Relaxed structures: amorphous Zn55Ge25W20 oxide

A learned potential made each cell by melting and quenching, and DFT then relaxed it at 0 K.

A cell of the glass, with its volume free (Ge10O61W7Zn20), relaxed in r2SCAN+rVV10:
98
Lattice="11.0091 0 0 0 11.0091 0 0 0 11.0091" pbc="T T T"
O 10.714 2.717 0.066
O 6.931 9.897 0.148
O 0.095 10.502 0.102
O 5.701 2.894 0.248
W 4.082 3.606 0.3
Zn 3.025 7.382 0.394
Zn 1.103 1.361 0.512
W 9.721 4.035 0.73
O 3.685 9.238 0.697
W 4.926 10.479 0.795
Ge 0.34 8.974 0.95
O 7.574 6.859 1.456
O 9.81 8.43 1.502
O 4.203 0.89 1.635
Zn 7.833 8.869 1.584
O 10.655 5.211 1.736
O 8.517 3.336 1.798
O 3.949 3.88 2.059
O 2.717 6.613 2.16
Zn 9.571 6.715 2.284
O 5.833 9.941 2.323
O 0.699 0.872 2.401
O 1.418 9.255 2.396
Zn 5.022 2.15 2.879
O 6.842 1.408 3.056
Zn 2.499 4.907 3.058
Zn 6.961 6.151 3.117
Ge 2.237 7.905 3.225
O 8.048 9.637 3.357
O 6.377 4.299 3.482
Zn 7.847 2.933 3.609
O 1.534 3.442 3.678
Ge 6.781 10.779 3.665
W 0.786 0.101 4.012
O 8.722 6.788 4.019
O 3.646 8.541 4.034
O 2.773 0.409 4.238
O 10.468 9.958 4.173
O 1.059 7.214 4.354
Zn 10.923 3.35 4.516
O 4.602 2.748 4.651
O 3.561 5.223 4.739
O 5.291 10.607 4.71
Zn 2.671 2.435 4.831
O 9.135 3.631 4.811
Ge 5.192 4.497 4.813
Zn 8.926 8.695 4.766
O 5.936 6.306 4.868
Ge 3.533 9.99 5.031
O 0.294 1.408 5.106
Zn 8.9 5.412 5.297
O 7.423 0.16 5.519
O 1.647 9.719 5.455
Ge 0.81 8.177 5.862
O 7.088 8.719 5.967
O 10.109 8.1 6.241
O 0.627 4.837 6.252
Zn 2.563 5.722 6.253
Ge 6.615 7.074 6.282
O 5.699 4.045 6.544
O 4.312 9.786 6.643
W 6.084 10.53 6.576
O 2.916 2.504 6.768
O 7.899 5.986 6.888
O 1.847 7.356 6.997
O 5.482 1.174 7.077
Ge 4.611 2.757 7.159
O 5.357 7.266 7.482
O 3.668 5.292 7.848
O 9.566 3.708 7.856
W 0.019 4.734 7.947
Zn 7.296 4.394 7.973
Zn 9.65 8.089 8.14
O 6.696 10.037 8.258
Zn 8.951 1.907 8.485
O 0.291 9.194 8.497
O 7.278 2.622 8.638
O 10.747 6.38 8.606
O 9.575 0.241 8.73
Zn 2.393 2.307 8.756
O 4.347 2.83 8.922
O 1.265 3.959 8.902
W 4.651 6.323 8.92
Zn 1.435 7.712 8.963
O 6.208 5.366 9.321
Ge 0.104 10.731 9.295
O 1.403 0.86 9.426
O 8.29 7.956 9.438
O 3.284 7.432 9.471
Zn 5.957 1.746 9.599
Ge 6.872 8.971 9.658
O 5.03 0.201 10.141
O 5.708 7.739 10.086
O 8.882 4.925 10.434
Zn 7.453 6.343 10.582
O 3.966 5.307 10.655
O 2.629 2.595 11.003
O 1.125 7.783 10.973
